Relaxed crystal structures

FeV2S4 (C2/m), relaxed in r2SCAN:
{"group": "C2/m", "cell": {"a": 12.673, "b": 3.467, "c": 5.896, "beta": 115.96}, "sites": [["Fe", "2a", 0, 0, 0], ["V", "4i", 0.2593, 0, 0.2922], ["S", "4i", 0.1191, 0, 0.4539], ["S", "4i", 0.3621, 0, 0.0195]]}

Fe2VSe4 (C2/m), relaxed in r2SCAN:
{"group": "C2/m", "cell": {"a": 14.722, "b": 3.46, "c": 7.005, "beta": 126.38}, "sites": [["Fe", "4i", 0.2361, 0, 0.3241], ["V", "2a", 0, 0, 0], ["Se", "4i", 0.1172, 0, 0.4626], ["Se", "4i", 0.3721, 0, 0.0063]]}

FeTi2S4 (C2/m), relaxed in r2SCAN:
{"group": "C2/m", "cell": {"a": 12.99, "b": 3.428, "c": 5.995, "beta": 117.44}, "sites": [["Fe", "2a", 0, 0, 0], ["Ti", "4i", 0.2543, 0, 0.2367], ["S", "4i", 0.1212, 0, 0.7929], ["S", "4i", 0.371, 0, 0.7069]]}

Ni2FeSe4 (C2/m), relaxed in r2SCAN:
{"group": "C2/m", "cell": {"a": 12.641, "b": 3.614, "c": 6.261, "beta": 119.08}, "sites": [["Ni", "4i", 0.2593, 0, 0.2735], ["Fe", "2a", 0, 0, 0], ["Se", "4i", 0.1261, 0, 0.4548], ["Se", "4i", 0.3643, 0, 0.0285]]}

FeV2Se4 (C2/m), relaxed in r2SCAN:
{"group": "C2/m", "cell": {"a": 13.112, "b": 3.662, "c": 6.395, "beta": 118.23}, "sites": [["Fe", "2a", 0, 0, 0], ["V", "4i", 0.2515, 0, 0.2861], ["Se", "4i", 0.1152, 0, 0.453], ["Se", "4i", 0.366, 0, 0.0299]]}
